Relaxed surfaces of RbTe2Ni12Zn7Cu3 (P4/mmm)

Miller indices refer to the conventional cell with roughly a = 3.9 Å, c = 23.2 Å. A slab's termination, or an adsorbate's site, needn't be the most stable one. Unless it was free, the lattice is the bulk crystal's, which may come from another functional.

A (001) slab (6 Cu, 24 Ni, 2 Rb, 4 Te and 14 Zn atoms), relaxed in r2SCAN:
50
Lattice="5.4898 0 0 0 5.4898 0 0 0 39.0487" pbc="T T F"
Rb 0 0 8.245
Te 2.745 0 10.387
Te 0 2.745 10.387
Ni 1.371 1.371 11.942
Ni 4.119 1.371 11.942
Ni 1.371 4.119 11.942
Ni 4.119 4.119 11.942
Zn 2.745 2.745 13.446
Zn 0 0 13.452
Cu 2.745 0 13.498
Cu 0 2.745 13.498
Ni 1.373 1.373 14.978
Ni 4.117 1.373 14.978
Ni 1.373 4.117 14.978
Ni 4.117 4.117 14.978
Zn 0 0 16.51
Zn 2.745 0 16.486
Zn 0 2.745 16.486
Zn 2.745 2.745 16.512
Ni 1.372 1.372 18.013
Ni 4.118 1.372 18.013
Ni 1.372 4.118 18.013
Ni 4.118 4.118 18.013
Cu 0 0 19.525
Zn 2.745 0 19.524
Zn 0 2.745 19.524
Cu 2.745 2.745 19.524
Ni 1.373 1.373 21.035
Ni 4.117 1.373 21.035
Ni 1.373 4.117 21.035
Ni 4.117 4.117 21.035
Zn 0 0 22.537
Zn 2.745 2.745 22.539
Zn 2.745 0 22.563
Zn 0 2.745 22.563
Ni 1.372 1.372 24.07
Ni 4.118 1.372 24.07
Ni 1.372 4.118 24.07
Ni 4.118 4.118 24.07
Zn 0 0 25.603
Cu 2.745 0 25.55
Cu 0 2.745 25.55
Zn 2.745 2.745 25.596
Ni 1.374 1.374 27.107
Ni 4.116 1.374 27.107
Ni 1.374 4.116 27.107
Ni 4.116 4.116 27.107
Te 2.745 0 28.661
Te 0 2.745 28.661
Rb 2.745 2.745 30.804

A (101) slab (9 Cu, 36 Ni, 3 Rb, 6 Te and 21 Zn atoms, net moment 0.2 μB), relaxed in r2SCAN with the first 31 atoms held:
75
Lattice="3.8818 0 0 0 23.4719 0 0 0 28.2379" pbc="T T F"
Zn 0 13.747 11.875
Ni 0 2.972 12.037
Ni 1.941 15.258 12.129
Cu 1.941 4.507 12.294
Zn 0 16.764 12.381
Ni 0 5.967 12.539
Ni 1.941 18.253 12.631
Zn 1.941 7.454 12.788
Ni 0 8.96 13.041
Zn 1.941 10.452 13.291
Rb 0 22.188 13.291
Ni 0 11.944 13.541
Zn 1.941 13.45 13.794
Ni 1.941 2.651 13.951
Ni 0 14.937 14.043
Zn 0 4.14 14.2
Cu 1.941 16.397 14.288
Ni 1.941 5.646 14.453
Ni 0 17.932 14.545
Zn 0 7.157 14.707
Te 1.941 19.472 14.804
Ni 1.941 8.639 14.955
Cu 0 10.131 15.205
Ni 1.941 11.623 15.455
Te 1.941 0.79 15.607
Zn 0 13.105 15.704
Ni 0 2.33 15.865
Ni 1.941 14.616 15.957
Cu 1.941 3.865 16.122
Zn 0 16.122 16.21
Ni 0 5.325 16.367
Te 1.941 2.871 7.326
Ni 0 3.936 8.318
Cu 1.941 5.385 8.444
Zn 1.941 8.145 8.823
Rb 0 0.161 8.881
Ni 0 6.691 8.887
Ni 0 9.572 9.344
Zn 1.941 11.103 9.402
Ni 0 12.573 9.824
Zn 1.941 14.125 9.848
Ni 1.941 3.388 9.975
Ni 0 15.526 10.323
Zn 0 4.823 10.472
Cu 1.941 16.997 10.486
Ni 1.941 6.352 10.624
Te 1.941 19.951 10.555
Ni 0 18.497 10.823
Zn 0 7.815 10.952
Ni 1.941 9.295 11.089
Cu 0 10.775 11.412
Ni 1.941 12.277 11.585
Te 1.941 1.49 11.65
Ni 1.941 17.627 16.528
Zn 1.941 6.816 16.577
Ni 0 8.304 16.891
Zn 1.941 9.806 17.066
Ni 0 11.284 17.392
Rb 0 21.353 17.426
Ni 1.941 2.196 17.649
Zn 1.941 12.767 17.564
Ni 0 14.198 17.88
Cu 1.941 15.645 18.028
Zn 0 3.563 18.093
Ni 1.941 5.067 18.193
Ni 0 17.097 18.497
Zn 0 6.519 18.648
Ni 1.941 8.011 18.657
Te 1.941 18.616 18.902
Cu 0 9.471 19.026
Ni 1.941 10.96 19.158
Zn 0 12.331 19.668
Ni 1.941 13.829 19.671
Zn 0 15.143 20.177
Ni 1.941 16.491 20.151

A (113) slab (15 Cu, 60 Ni, 5 Rb, 10 Te and 35 Zn atoms, net moment 1.6 μB), relaxed in r2SCAN with the first 43 atoms held:
125
Lattice="5.4898 0 0 2.7449 24.5697 0 0 0 28.5996" pbc="T T F"
Zn 2.745 6.201 12.103
Zn 5.49 6.224 12.112
Ni 1.372 10.95 12.336
Ni 4.117 10.95 12.336
Zn 2.745 15.709 12.572
Cu 5.49 15.664 12.556
Te 2.745 24.098 12.643
Ni 1.372 4.321 12.891
Ni 4.117 4.321 12.891
Zn 2.745 9.065 13.122
Cu 5.49 9.065 13.122
Ni 4.117 13.809 13.353
Ni 6.862 13.809 13.353
Te 5.49 18.602 13.601
Zn 2.745 2.421 13.672
Cu 5.49 2.466 13.688
Ni 1.372 7.18 13.908
Ni 4.117 7.18 13.908
Zn 2.745 11.929 14.141
Zn 5.49 11.906 14.133
Ni 4.117 16.671 14.371
Ni 6.862 16.671 14.371
Rb 2.745 20.89 14.415
Ni 1.372 0.539 14.459
Ni 4.117 0.539 14.459
Zn 2.745 5.304 14.698
Zn 5.49 5.281 14.689
Ni 1.372 10.03 14.922
Ni 4.117 10.03 14.922
Cu 2.745 14.745 15.143
Zn 5.49 14.789 15.158
Te 5.49 23.178 15.229
Ni 1.372 3.401 15.477
Ni 4.117 3.401 15.477
Cu 2.745 8.145 15.708
Zn 5.49 8.145 15.708
Ni 4.117 12.889 15.939
Ni 6.862 12.889 15.939
Te 2.745 17.682 16.188
Cu 2.745 1.546 16.274
Zn 5.49 1.502 16.258
Ni 1.372 6.26 16.494
Ni 4.117 6.26 16.494
Rb 2.745 19.599 6.491
Te 5.49 17.402 7.112
Zn 2.745 10.837 8.05
Cu 5.49 10.916 8.075
Ni 4.179 15.675 8.404
Ni 6.8 15.675 8.404
Zn 2.745 4.401 8.542
Cu 5.49 4.461 8.532
Zn 5.49 13.65 8.774
Zn 2.745 13.744 8.798
Ni 1.339 9.053 8.871
Ni 4.15 9.053 8.871
Ni 4.157 18.164 9.13
Ni 6.823 18.164 9.13
Zn 5.49 7.075 9.318
Ni 1.339 2.645 9.359
Ni 4.15 2.645 9.359
Zn 2.745 7.12 9.368
Te 2.745 0.671 9.784
Ni 1.4 11.907 9.763
Ni 4.09 11.907 9.763
Cu 2.745 16.464 10.135
Ni 1.365 5.284 10.313
Ni 4.125 5.284 10.313
Zn 5.49 16.539 10.276
Cu 2.745 9.982 10.586
Zn 5.49 10.016 10.593
Te 2.745 19.552 10.602
Ni 4.122 14.575 10.727
Ni 6.857 14.575 10.727
Cu 2.745 3.418 11.168
Zn 5.49 3.354 11.172
Rb 5.49 21.907 11.212
Ni 1.363 8.053 11.265
Ni 4.126 8.053 11.265
Zn 2.745 12.793 11.585
Zn 5.49 12.802 11.575
Ni 1.4 1.43 11.832
Ni 4.09 1.43 11.832
Ni 4.037 17.687 11.839
Ni 6.942 17.687 11.839
Zn 2.745 10.964 16.71
Zn 5.49 10.985 16.733
Ni 4.144 15.783 16.997
Ni 6.836 15.783 16.997
Ni 4.04 24.095 16.993
Ni 6.939 24.095 16.993
Zn 2.745 4.418 17.28
Zn 5.49 4.429 17.264
Ni 1.384 9.12 17.583
Ni 4.105 9.12 17.583
Rb 5.49 19.884 17.622
Cu 5.49 13.799 17.662
Zn 2.745 13.861 17.655
Ni 1.373 2.628 18.088
Ni 4.117 2.628 18.088
Te 2.745 22.242 18.241
Zn 2.745 7.142 18.264
Cu 5.49 7.173 18.251
Ni 1.385 11.932 18.505
Ni 4.105 11.932 18.505
Zn 2.745 0.676 18.558
Cu 5.49 0.744 18.699
Te 5.49 16.545 19.04
Ni 1.336 5.328 19.08
Ni 4.154 5.328 19.08
Zn 2.745 10.137 19.511
Zn 5.49 10.123 19.461
Ni 4.079 14.578 19.468
Ni 6.901 14.578 19.468
Ni 4.16 23.626 19.712
Ni 6.819 23.626 19.712
Ni 1.371 8.165 19.89
Ni 4.119 8.165 19.89
Zn 5.49 3.481 20.008
Zn 2.745 3.56 20
Cu 2.745 12.756 20.289
Zn 5.49 12.822 20.273
Ni 1.433 1.548 20.426
Ni 4.057 1.548 20.426
Te 5.49 24.397 21.729
Rb 2.745 22.207 22.357

A (111) slab (12 Cu, 48 Ni, 4 Rb, 8 Te and 28 Zn atoms, net moment 5.2 μB), relaxed in r2SCAN with the first 36 atoms held:
100
Lattice="5.4898 0 0 2.7449 23.3109 0 0 0 26.5536" pbc="T T F"
Te 5.49 1.442 11.248
Ni 4.117 15.201 11.497
Ni 6.862 15.201 11.497
Zn 2.745 4.492 11.609
Cu 5.49 4.538 11.615
Ni 4.117 18.217 11.855
Ni 6.862 18.217 11.855
Zn 2.745 7.53 11.97
Zn 5.49 7.505 11.967
Cu 2.745 10.524 12.325
Zn 5.49 10.524 12.325
Zn 2.745 13.518 12.68
Zn 5.49 13.543 12.683
Ni 1.372 2.831 12.794
Ni 4.117 2.831 12.794
Cu 5.49 16.51 13.034
Zn 2.745 16.557 13.04
Ni 1.372 5.847 13.152
Ni 4.117 5.847 13.152
Te 5.49 19.607 13.402
Ni 1.372 8.86 13.509
Ni 4.117 8.86 13.509
Rb 2.745 22.018 13.687
Ni 4.117 11.865 13.866
Ni 6.862 11.865 13.866
Te 2.745 1.119 13.973
Ni 4.117 14.878 14.223
Ni 6.862 14.878 14.223
Cu 2.745 4.215 14.341
Zn 5.49 4.168 14.335
Ni 4.117 17.894 14.581
Ni 6.862 17.894 14.581
Zn 2.745 7.182 14.692
Zn 5.49 7.207 14.695
Zn 2.745 10.201 15.05
Cu 5.49 10.201 15.05
Rb 2.744 19.02 6.138
Te 5.489 17.071 7.222
Te 2.745 2.524 8.085
Ni 1.395 9.568 8.306
Ni 4.093 9.568 8.305
Ni 4.124 12.437 8.573
Ni 6.856 12.436 8.574
Ni 4.136 15.634 8.792
Ni 6.842 15.634 8.791
Zn 5.489 4.832 9.025
Cu 2.745 4.915 8.952
Zn 2.745 7.674 9.02
Ni 4.141 18.22 9.03
Ni 6.837 18.22 9.03
Zn 5.489 7.737 9.065
Zn 2.745 10.876 9.744
Cu 5.489 10.857 9.723
Zn 2.744 13.956 9.843
Zn 5.49 13.934 9.863
Rb 5.49 22.59 10.033
Ni 1.379 3.134 10.091
Ni 4.11 3.133 10.092
Te 2.744 19.815 10.303
Ni 1.373 6.231 10.438
Ni 4.117 6.231 10.438
Cu 2.745 16.79 10.373
Zn 5.49 16.846 10.445
Ni 1.372 9.099 10.738
Ni 4.119 9.099 10.737
Ni 4.122 12.272 11.151
Ni 6.857 12.272 11.151
Zn 2.745 13.213 15.381
Zn 5.49 13.195 15.373
Ni 1.293 2.362 15.529
Ni 4.196 2.363 15.527
Cu 2.745 16.153 15.7
Zn 5.49 16.19 15.699
Ni 1.363 5.689 15.932
Ni 4.127 5.691 15.934
Ni 1.357 8.504 16.259
Ni 4.133 8.505 16.258
Te 2.745 19.165 16.379
Ni 4.131 11.552 16.602
Ni 6.848 11.552 16.602
Zn 2.746 3.898 16.715
Cu 5.489 3.936 16.888
Ni 4.109 14.514 16.944
Ni 6.87 14.513 16.944
Te 5.486 0.813 17.195
Ni 4.154 17.349 17.271
Ni 6.825 17.349 17.271
Rb 5.489 21.459 17.434
Zn 5.491 6.923 17.647
Zn 2.745 7.066 17.653
Cu 2.745 9.885 17.703
Zn 5.49 9.877 17.708
Ni 1.539 2.52 18.144
Ni 3.95 2.523 18.148
Zn 2.745 12.84 18.09
Zn 5.49 12.901 18.105
Ni 1.485 5.079 18.366
Ni 4.006 5.079 18.368
Cu 5.49 15.741 18.464
Zn 2.745 15.816 18.455

A (102) slab (9 Cu, 36 Ni, 3 Rb, 6 Te and 21 Zn atoms, net moment 0.6 μB), relaxed in r2SCAN with the first 40 atoms held:
75
Lattice="3.8818 0 0 0 24.4159 0 0 0 30.4208" pbc="T T F"
Ni 0 14.668 12.304
Cu 1.941 3.407 12.622
Cu 0 9.739 12.698
Rb 0 21.947 12.698
Cu 1.941 16.072 12.775
Ni 0 4.811 13.093
Ni 1.941 11.174 13.179
Ni 0 17.547 13.27
Zn 1.941 6.24 13.572
Zn 0 12.598 13.657
Te 1.941 19.028 13.766
Ni 1.941 1.314 13.967
Ni 0 7.688 14.058
Ni 1.941 14.051 14.144
Zn 0 2.745 14.447
Zn 1.941 9.122 14.539
Zn 0 15.499 14.63
Ni 1.941 4.194 14.933
Ni 0 10.557 15.02
Ni 1.941 16.93 15.11
Te 1.941 23.632 15.311
Zn 0 5.646 15.42
Zn 1.941 12.005 15.505
Ni 0 0.697 15.807
Ni 1.941 7.071 15.898
Ni 0 13.433 15.985
Cu 1.941 2.173 16.302
Cu 0 8.505 16.379
Rb 0 20.713 16.379
Cu 1.941 14.837 16.455
Ni 0 3.577 16.773
Ni 1.941 9.939 16.86
Ni 0 16.313 16.95
Zn 1.941 5.005 17.252
Zn 0 11.364 17.338
Te 1.941 17.793 17.447
Ni 1.941 0.08 17.647
Ni 0 6.453 17.738
Ni 1.941 12.816 17.825
Zn 0 1.511 18.127
Te 1.941 2.984 7.232
Rb 0 0.26 8.441
Ni 0 3.596 8.578
Cu 1.941 5 8.932
Ni 0 6.161 9.605
Zn 1.941 7.587 9.749
Ni 1.941 2.778 10.133
Ni 0 8.881 10.484
Zn 1.941 10.391 10.812
Zn 0 4.045 10.868
Ni 1.941 5.511 11.262
Te 1.941 0.56 11.445
Ni 0 11.781 11.446
Zn 1.941 13.296 11.72
Zn 0 6.898 11.822
Ni 0 1.956 12.108
Ni 1.941 8.329 12.181
Zn 1.941 7.896 18.167
Zn 0 14.261 18.337
Ni 1.941 3.007 18.537
Ni 0 9.304 18.719
Ni 1.941 15.704 18.823
Zn 1.941 10.738 19.124
Zn 0 4.403 19.2
Ni 1.941 5.885 19.471
Ni 0 12.098 19.662
Cu 0 7.259 20.044
Cu 1.941 13.526 20.028
Ni 1.941 8.705 20.415
Ni 0 14.907 20.718
Zn 0 9.994 21.13
Te 1.941 16.379 21.248
Ni 1.941 11.486 21.365
Zn 0 12.742 22.058
Ni 1.941 14.111 22.232

A (100) slab (9 Cu, 36 Ni, 3 Rb, 6 Te and 21 Zn atoms), relaxed in r2SCAN with the first 25 atoms held:
75
Lattice="3.8818 0 0 0 23.1487 0 0 0 25.6046" pbc="T T F"
Rb 0 0 11.832
Ni 1.941 3.99 11.832
Zn 0 5.499 11.832
Ni 1.941 7.027 11.832
Zn 0 8.559 11.832
Ni 1.941 10.061 11.832
Cu 0 11.574 11.832
Ni 1.941 13.087 11.832
Zn 0 14.59 11.832
Ni 1.941 16.122 11.832
Zn 0 17.649 11.832
Ni 1.941 19.159 11.832
Te 1.941 2.428 13.773
Ni 0 3.99 13.773
Cu 1.941 5.546 13.773
Ni 0 7.027 13.773
Zn 1.941 8.534 13.773
Ni 0 10.061 13.773
Zn 1.941 11.574 13.773
Ni 0 13.087 13.773
Zn 1.941 14.615 13.773
Ni 0 16.122 13.773
Cu 1.941 17.602 13.773
Ni 0 19.159 13.773
Te 1.941 20.72 13.773
Rb 0 0 7.742
Zn 0 5.724 7.813
Zn 0 8.63 7.809
Zn 0 14.519 7.809
Zn 0 17.425 7.813
Cu 0 11.574 7.948
Ni 1.941 4.375 8.063
Ni 1.941 7.133 8.054
Ni 1.941 10.084 8.068
Ni 1.941 13.065 8.068
Ni 1.941 16.016 8.054
Ni 1.941 18.773 8.063
Te 1.941 2.49 9.665
Te 1.941 20.658 9.664
Ni 0 4.084 9.784
Ni 0 19.064 9.784
Ni 0 7.1 9.873
Zn 1.941 8.57 9.936
Ni 0 10.066 9.865
Zn 1.941 11.574 9.942
Ni 0 13.083 9.865
Zn 1.941 14.579 9.936
Ni 0 16.049 9.873
Cu 1.941 5.631 9.978
Cu 1.941 17.518 9.978
Zn 0 5.534 15.619
Zn 0 8.577 15.65
Zn 0 14.572 15.65
Zn 0 17.615 15.619
Ni 1.941 7.082 15.718
Cu 0 11.574 15.678
Ni 1.941 16.067 15.718
Ni 1.941 3.986 15.774
Ni 1.941 10.064 15.755
Ni 1.941 13.085 15.755
Ni 1.941 19.163 15.774
Rb 0 -0.001 16.544
Ni 0 4.205 17.53
Ni 0 7.093 17.487
Ni 0 10.046 17.52
Ni 0 13.103 17.52
Ni 0 16.055 17.487
Ni 0 18.944 17.53
Cu 1.941 5.675 17.636
Cu 1.941 17.474 17.636
Zn 1.941 11.574 17.712
Zn 1.941 8.535 17.783
Zn 1.941 14.613 17.783
Te 1.941 2.905 18.175
Te 1.941 20.243 18.176

A (112) slab (12 Cu, 48 Ni, 4 Rb, 8 Te and 28 Zn atoms, net moment 2.3 μB), relaxed in r2SCAN with the first 40 atoms held:
100
Lattice="5.4898 0 0 0 23.7908 0 0 0 26.9987" pbc="T T F"
Te 2.745 20.161 11.462
Ni 1.372 2.932 11.608
Ni 4.117 2.932 11.608
Ni 1.372 15.37 11.736
Ni 4.117 15.37 11.736
Zn 0 10.629 12.023
Cu 2.745 10.629 12.023
Rb 0 22.524 12.023
Ni 1.372 5.887 12.309
Ni 4.117 5.887 12.309
Ni 1.372 18.325 12.437
Ni 4.117 18.325 12.437
Te 2.745 1.096 12.583
Zn 0 13.587 12.724
Zn 2.745 13.562 12.718
Ni 1.372 8.84 13.009
Ni 4.117 8.84 13.009
Zn 0 4.084 13.292
Cu 2.745 4.13 13.302
Cu 0 16.494 13.414
Zn 2.745 16.54 13.424
Ni 1.372 11.784 13.707
Ni 4.117 11.784 13.707
Zn 2.745 7.037 13.992
Zn 0 7.061 13.998
Te 0 19.528 14.133
Ni 1.372 2.299 14.279
Ni 4.117 2.299 14.279
Ni 1.372 14.736 14.407
Ni 4.117 14.736 14.407
Cu 0 9.995 14.693
Zn 2.745 9.995 14.693
Rb 2.745 21.891 14.693
Ni 1.372 5.254 14.98
Ni 4.117 5.254 14.98
Ni 1.372 17.692 15.108
Ni 4.117 17.692 15.108
Te 0 0.463 15.254
Zn 0 12.929 15.389
Zn 2.745 12.953 15.395
Rb 2.745 20.192 7.226
Te 0 17.898 7.913
Zn 0 5.449 7.989
Cu 2.745 5.532 7.99
Zn 2.745 8.291 8.681
Zn 0 8.353 8.703
Ni 1.409 3.797 8.998
Ni 4.081 3.797 8.998
Ni 1.331 16.142 9.204
Ni 4.158 16.142 9.204
Cu 0 11.254 9.438
Zn 2.745 11.277 9.442
Ni 1.363 6.556 9.649
Ni 4.126 6.556 9.649
Te 0 1.9 9.697
Zn 0 14.189 9.896
Zn 2.745 14.259 9.924
Ni 1.359 18.802 9.858
Ni 4.131 18.802 9.858
Ni 1.388 9.467 10.321
Ni 4.101 9.467 10.321
Cu 0 4.789 10.699
Zn 2.745 4.752 10.696
Cu 2.745 17.098 10.838
Zn 0 17.141 10.923
Ni 1.374 12.477 11.022
Ni 4.116 12.477 11.022
Zn 0 7.678 11.346
Zn 2.745 7.692 11.358
Ni 1.378 8.069 15.68
Ni 4.112 8.069 15.68
Zn 2.745 3.495 15.82
Cu 0 3.535 15.893
Cu 2.745 15.827 16.022
Zn 0 15.867 16.023
Ni 1.371 11.243 16.437
Ni 4.119 11.243 16.437
Zn 0 6.221 16.832
Zn 2.745 6.256 16.817
Ni 1.374 1.829 16.869
Ni 4.115 1.829 16.869
Te 2.745 18.748 16.999
Ni 1.371 14.063 17.081
Ni 4.119 14.063 17.081
Zn 0 9.359 17.179
Cu 2.745 9.37 17.205
Ni 1.401 4.378 17.62
Ni 4.089 4.378 17.62
Ni 1.337 16.856 17.703
Ni 4.153 16.856 17.703
Ni 1.369 7.695 18.199
Ni 4.12 7.695 18.199
Zn 2.745 12.375 18.245
Zn 0 12.411 18.283
Cu 0 15.133 18.723
Zn 2.745 15.199 18.712
Te 2.745 2.603 18.849
Ni 1.351 10.447 18.788
Ni 4.138 10.447 18.788
Rb 0 0.259 19.416

A (112) slab (12 Cu, 48 Ni, 4 Rb, 8 Te and 28 Zn atoms, net moment 1.3 μB), relaxed in r2SCAN with the first 37 atoms held:
100
Lattice="5.4898 0 0 0 23.7908 0 0 0 26.2984" pbc="T T F"
Cu 0 9.995 11.322
Zn 2.745 9.995 11.322
Rb 2.745 21.891 11.322
Ni 1.372 5.254 11.608
Ni 4.117 5.254 11.608
Ni 1.372 17.692 11.737
Ni 4.117 17.692 11.737
Te 0 0.463 11.883
Zn 0 12.929 12.018
Zn 2.745 12.953 12.024
Ni 1.372 8.206 12.309
Ni 4.117 8.206 12.309
Cu 0 3.496 12.602
Zn 2.745 3.451 12.591
Zn 0 15.906 12.724
Cu 2.745 15.861 12.713
Ni 1.372 11.151 13.007
Ni 4.117 11.151 13.007
Zn 0 6.404 13.292
Zn 2.745 6.428 13.297
Te 2.745 18.894 13.433
Ni 1.372 1.665 13.578
Ni 4.117 1.665 13.578
Ni 1.372 14.103 13.707
Ni 4.117 14.103 13.707
Zn 0 9.362 13.993
Cu 2.745 9.362 13.993
Rb 0 21.257 13.993
Ni 1.372 4.621 14.279
Ni 4.117 4.621 14.279
Ni 1.372 17.058 14.408
Ni 4.117 17.058 14.408
Te 2.745 23.62 14.553
Zn 0 12.32 14.695
Zn 2.745 12.296 14.689
Ni 1.372 7.573 14.979
Ni 4.117 7.573 14.979
Rb 0 19.192 6.305
Te 2.745 16.99 7.06
Zn 0 7.647 7.993
Zn 2.745 7.653 8.006
Ni 1.214 3.477 8.22
Ni 4.276 3.477 8.22
Ni 1.414 15.4 8.511
Ni 4.076 15.4 8.511
Zn 0 10.617 8.728
Cu 2.745 10.625 8.727
Te 2.745 1.582 8.754
Ni 1.349 5.868 8.907
Ni 4.141 5.868 8.907
Ni 1.428 17.955 9.004
Ni 4.061 17.955 9.004
Zn 2.745 13.447 9.134
Zn 0 13.517 9.146
Ni 1.371 8.832 9.623
Ni 4.119 8.832 9.623
Cu 2.745 4.175 9.975
Zn 0 4.12 10.077
Cu 0 16.38 10.169
Ni 1.365 11.812 10.328
Ni 4.124 11.812 10.328
Zn 2.745 16.412 10.266
Te 0 19.431 10.369
Zn 0 7.046 10.631
Zn 2.745 7.012 10.61
Ni 1.408 2.27 10.861
Ni 4.082 2.27 10.861
Ni 1.364 14.582 10.977
Ni 4.125 14.582 10.977
Zn 0 2.822 15.259
Cu 2.745 2.899 15.278
Cu 0 15.207 15.315
Zn 2.745 15.246 15.319
Ni 1.377 10.57 15.745
Ni 4.113 10.57 15.745
Zn 2.745 5.737 15.988
Zn 0 5.782 15.965
Ni 1.397 1.037 16.221
Ni 4.092 1.037 16.221
Te 0 18.166 16.323
Ni 1.376 13.454 16.366
Ni 4.114 13.454 16.366
Cu 0 8.711 16.615
Zn 2.745 8.696 16.616
Ni 1.322 4.043 16.933
Ni 4.168 4.043 16.933
Ni 1.404 16.256 16.993
Ni 4.085 16.256 16.993
Ni 1.363 6.949 17.525
Ni 4.126 6.949 17.525
Zn 0 11.784 17.524
Rb 2.745 20.766 17.525
Zn 2.745 11.811 17.564
Te 0 23.341 17.678
Cu 0 2.219 17.831
Zn 2.745 2.316 17.818
Cu 2.745 14.534 18.007
Zn 0 14.593 17.996
Ni 1.379 9.894 18.13
Ni 4.111 9.894 18.13

A (113) slab (15 Cu, 60 Ni, 5 Rb, 10 Te and 35 Zn atoms, net moment 1.7 μB), relaxed in r2SCAN with the first 55 atoms held:
125
Lattice="5.4898 0 0 2.7449 24.5697 0 0 0 30.1752" pbc="T T F"
Ni 4.117 13.809 12.343
Ni 6.862 13.809 12.343
Te 5.49 18.602 12.591
Zn 2.745 2.421 12.662
Cu 5.49 2.466 12.677
Ni 1.372 7.18 12.898
Ni 4.117 7.18 12.898
Zn 2.745 11.929 13.131
Zn 5.49 11.906 13.122
Ni 1.372 0.539 13.449
Ni 4.117 0.539 13.449
Ni 4.117 16.671 13.361
Ni 6.862 16.671 13.361
Rb 2.745 20.89 13.405
Zn 2.745 5.304 13.687
Zn 5.49 5.281 13.679
Ni 1.372 10.03 13.912
Ni 4.117 10.03 13.912
Cu 2.745 14.745 14.132
Zn 5.49 14.789 14.148
Te 5.49 23.178 14.219
Ni 1.372 3.401 14.467
Ni 4.117 3.401 14.467
Cu 2.745 8.145 14.698
Zn 5.49 8.145 14.698
Ni 4.117 12.889 14.929
Ni 6.862 12.889 14.929
Zn 5.49 1.502 15.248
Te 2.745 17.682 15.177
Cu 2.745 1.546 15.264
Ni 1.372 6.26 15.484
Ni 4.117 6.26 15.484
Zn 2.745 10.986 15.708
Zn 5.49 11.009 15.717
Ni 4.117 15.751 15.947
Ni 6.862 15.751 15.947
Rb 5.49 19.97 15.991
Ni 4.117 24.189 16.035
Ni 6.862 24.189 16.035
Zn 2.745 4.361 16.265
Zn 5.49 4.384 16.273
Ni 1.372 9.111 16.498
Ni 4.117 9.111 16.498
Cu 5.49 13.825 16.718
Zn 2.745 13.869 16.734
Te 2.745 22.258 16.805
Ni 1.372 2.481 17.053
Ni 4.117 2.481 17.053
Zn 2.745 7.225 17.284
Cu 5.49 7.225 17.284
Ni 1.372 11.969 17.515
Ni 4.117 11.969 17.515
Zn 2.745 0.582 17.834
Cu 5.49 0.626 17.85
Te 5.49 16.762 17.763
Rb 2.745 24.177 7.773
Zn 2.745 13.714 8.033
Zn 5.49 13.656 8.018
Te 2.745 1.408 8.699
Ni 1.388 11.866 8.867
Ni 4.102 11.866 8.867
Cu 2.745 16.514 9.035
Zn 5.49 16.528 9.112
Te 2.745 19.143 9.298
Zn 5.49 9.903 9.431
Cu 2.745 9.941 9.509
Ni 4.125 14.654 9.772
Ni 6.855 14.654 9.772
Zn 5.49 3.384 10.233
Cu 2.745 3.488 10.176
Rb 5.49 21.503 10.324
Ni 1.387 8.153 10.443
Ni 4.103 8.153 10.443
Zn 2.745 12.792 10.616
Zn 5.49 12.803 10.609
Ni 4.106 17.611 10.793
Ni 6.873 17.611 10.793
Ni 1.382 1.48 10.853
Ni 4.108 1.48 10.853
Zn 2.745 6.174 10.916
Zn 5.49 6.221 10.971
Ni 1.363 10.89 11.306
Ni 4.127 10.89 11.306
Te 2.745 24.098 11.541
Zn 2.745 15.71 11.561
Cu 5.49 15.662 11.564
Ni 1.375 4.399 11.918
Ni 4.115 4.399 11.918
Zn 2.745 9.076 12.174
Cu 5.49 9.065 12.16
Ni 1.359 5.415 18.092
Ni 4.13 5.415 18.092
Zn 5.49 10.005 18.282
Zn 2.745 10.073 18.39
Ni 4.021 14.912 18.516
Ni 6.958 14.912 18.516
Ni 4.189 23.139 18.609
Ni 6.79 23.139 18.609
Zn 2.745 3.543 18.771
Zn 5.49 3.517 18.796
Ni 1.377 8.17 19.053
Ni 4.113 8.17 19.053
Zn 5.49 13.077 19.183
Cu 2.745 12.876 19.273
Ni 1.388 1.754 19.654
Ni 4.102 1.754 19.654
Rb 2.745 18.633 19.666
Cu 2.745 6.341 19.905
Te 5.49 21.284 19.915
Zn 5.49 6.365 19.992
Ni 1.242 11.083 20.032
Ni 4.248 11.083 20.032
Zn 2.745 24.417 20.098
Cu 5.49 24.407 20.255
Ni 1.404 4.405 20.55
Ni 4.085 4.405 20.55
Te 2.745 15.035 20.799
Ni 4.311 13.054 21.249
Ni 6.668 13.054 21.249
Ni 3.954 22.765 21.195
Ni 7.025 22.765 21.195
Zn 2.745 2.597 21.584
Zn 5.49 2.702 21.573
Ni 1.279 0.648 21.944
Ni 4.21 0.648 21.944
